Relaxed structures: TaV2Nb2Si10

Hydrostatic pressure was applied to TaV2Nb2Si10. The atoms and the lattice relaxed at each pressure.

TaV2Nb2Si10 (I4/mmm), at 2.5 GPa, relaxed in r2SCAN (VASP):
{"group": "I4/mmm", "cell": {"a": 3.195, "c": 40.016}, "sites": [["Nb", "4e", 0, 0, 0.1985], ["Si", "4e", 0, 0, 0.0681], ["Si", "4e", 0, 0, 0.1303], ["Si", "4e", 0, 0, 0.2662], ["Si", "4e", 0, 0, 0.3373], ["Si", "4e", 0, 0, 0.4644], ["Ta", "2a", 0, 0, 0], ["V", "4e", 0, 0, 0.401]]}

TaV2Nb2Si10 (I4/mmm), at 2.5 GPa, relaxed in PBEsol (VASP):
{"group": "I4/mmm", "cell": {"a": 3.184, "c": 40.004}, "sites": [["Nb", "4e", 0, 0, 0.1985], ["Si", "4e", 0, 0, 0.0681], ["Si", "4e", 0, 0, 0.1304], ["Si", "4e", 0, 0, 0.2663], ["Si", "4e", 0, 0, 0.337], ["Si", "4e", 0, 0, 0.4645], ["Ta", "2a", 0, 0, 0], ["V", "4e", 0, 0, 0.4009]]}

TaV2Nb2Si10 (I4/mmm), at 5 GPa, relaxed in r2SCAN (VASP):
{"group": "I4/mmm", "cell": {"a": 3.18, "c": 39.893}, "sites": [["Nb", "4e", 0, 0, 0.1984], ["Si", "4e", 0, 0, 0.0681], ["Si", "4e", 0, 0, 0.1303], ["Si", "4e", 0, 0, 0.2661], ["Si", "4e", 0, 0, 0.3373], ["Si", "4e", 0, 0, 0.4643], ["Ta", "2a", 0, 0, 0], ["V", "4e", 0, 0, 0.401]]}

TaV2Nb2Si10 (I4/mmm), at 5 GPa, relaxed in PBEsol (VASP):
{"group": "I4/mmm", "cell": {"a": 3.169, "c": 39.877}, "sites": [["Nb", "4e", 0, 0, 0.1985], ["Si", "4e", 0, 0, 0.0681], ["Si", "4e", 0, 0, 0.1304], ["Si", "4e", 0, 0, 0.2663], ["Si", "4e", 0, 0, 0.3371], ["Si", "4e", 0, 0, 0.4644], ["Ta", "2a", 0, 0, 0], ["V", "4e", 0, 0, 0.4009]]}

TaV2Nb2Si10 (I4/mmm), at 7.5 GPa, relaxed in r2SCAN (VASP):
{"group": "I4/mmm", "cell": {"a": 3.166, "c": 39.777}, "sites": [["Nb", "4e", 0, 0, 0.1984], ["Si", "4e", 0, 0, 0.0681], ["Si", "4e", 0, 0, 0.1303], ["Si", "4e", 0, 0, 0.2661], ["Si", "4e", 0, 0, 0.3374], ["Si", "4e", 0, 0, 0.4642], ["Ta", "2a", 0, 0, 0], ["V", "4e", 0, 0, 0.401]]}

TaV2Nb2Si10 (I4/mmm), at 7.5 GPa, relaxed in PBEsol (VASP):
{"group": "I4/mmm", "cell": {"a": 3.155, "c": 39.757}, "sites": [["Nb", "4e", 0, 0, 0.1985], ["Si", "4e", 0, 0, 0.0681], ["Si", "4e", 0, 0, 0.1304], ["Si", "4e", 0, 0, 0.2662], ["Si", "4e", 0, 0, 0.3371], ["Si", "4e", 0, 0, 0.4643], ["Ta", "2a", 0, 0, 0], ["V", "4e", 0, 0, 0.4009]]}
